Relaxed structures from a DFT study of Zr vacancy in Zr3Al (Pm-3m)

They can include metastable forms and reference structures, such as a clean host or a free molecule. Learned potentials proposed many of the starting structures, and made any amorphous part.

A periodic cell (Al27Zr80), relaxed in r2SCAN:
107
Lattice="13.1323 0 0 0 13.1323 0 0 0 13.1323" pbc="T T T"
Al 4.341 0.015 0.015
Al 8.791 0.015 0.015
Zr 2.109 2.189 0.037
Zr 6.566 2.189 0.004
Zr 11.023 2.189 0.036
Al 4.341 4.362 0.015
Al 8.791 4.363 0.015
Zr 2.179 6.56 0.002
Zr 6.566 6.557 0.012
Zr 10.954 6.56 0.002
Al 4.376 8.755 0.006
Al 8.757 8.755 0.006
Zr 2.178 10.95 0.002
Zr 6.566 10.954 0.011
Zr 10.954 10.95 0.002
Zr 2.11 0.037 2.188
Zr 6.566 0.004 2.188
Zr 11.023 0.037 2.188
Zr 4.354 2.189 2.188
Zr 8.778 2.189 2.188
Zr 2.109 4.341 2.188
Zr 11.023 4.341 2.188
Zr 6.566 4.374 2.188
Zr 0 6.603 2.188
Zr 4.349 6.551 2.188
Zr 8.784 6.551 2.188
Zr 2.188 8.755 2.188
Zr 6.566 8.755 2.188
Zr 10.945 8.755 2.188
Zr 0 10.908 2.188
Zr 4.349 10.959 2.188
Zr 8.784 10.959 2.188
Zr 2.11 2.189 4.34
Zr 11.023 2.189 4.34
Al 4.341 0.015 4.362
Al 8.791 0.015 4.362
Zr 6.566 2.189 4.373
Al 0 4.413 4.412
Al 4.341 4.363 4.362
Al 8.791 4.362 4.362
Zr 2.179 6.56 4.375
Zr 6.566 6.557 4.365
Zr 10.954 6.56 4.375
Al 0 8.755 4.391
Al 4.376 8.755 4.371
Al 8.756 8.755 4.371
Zr 2.178 10.95 4.375
Zr 6.566 10.954 4.365
Zr 10.954 10.95 4.375
Al 0 13.097 4.412
Zr 2.178 0.003 6.56
Zr 6.566 0.012 6.556
Zr 10.954 0.003 6.56
Zr 0 2.189 6.602
Zr 4.349 2.189 6.551
Zr 8.784 2.189 6.551
Zr 2.178 4.375 6.56
Zr 6.566 4.366 6.556
Zr 10.954 4.375 6.56
Zr 0 6.593 6.592
Zr 4.382 6.557 6.556
Zr 8.75 6.557 6.556
Zr 2.203 8.755 6.564
Zr 6.566 8.755 6.555
Zr 10.93 8.755 6.564
Zr 0 10.918 6.592
Zr 4.382 10.954 6.556
Zr 8.75 10.954 6.556
Al 4.376 0.006 8.755
Al 8.757 0.006 8.755
Zr 2.188 2.189 8.755
Zr 6.566 2.189 8.755
Zr 10.945 2.189 8.755
Al 0 4.391 8.755
Al 4.376 4.372 8.755
Al 8.757 4.372 8.755
Zr 2.203 6.565 8.755
Zr 6.566 6.556 8.755
Zr 10.93 6.565 8.755
Al 0 8.755 8.755
Al 4.387 8.755 8.755
Al 8.745 8.755 8.755
Zr 2.203 10.945 8.755
Zr 10.93 10.945 8.755
Zr 6.566 10.954 8.755
Al 0 13.119 8.755
Zr 2.178 0.003 10.949
Zr 10.954 0.003 10.949
Zr 0 2.189 10.907
Zr 2.178 4.375 10.949
Zr 10.954 4.375 10.949
Zr 0 6.593 10.917
Zr 2.203 8.755 10.945
Zr 10.93 8.755 10.945
Zr 0 10.918 10.917
Zr 6.566 0.012 10.953
Zr 4.349 2.189 10.958
Zr 8.784 2.189 10.958
Zr 6.566 4.366 10.953
Zr 4.382 6.557 10.953
Zr 8.75 6.557 10.953
Zr 6.566 8.755 10.954
Zr 4.382 10.954 10.953
Zr 8.75 10.954 10.953
Al 0 4.413 13.097
Al 0 8.755 13.118
Al 0 13.097 13.097
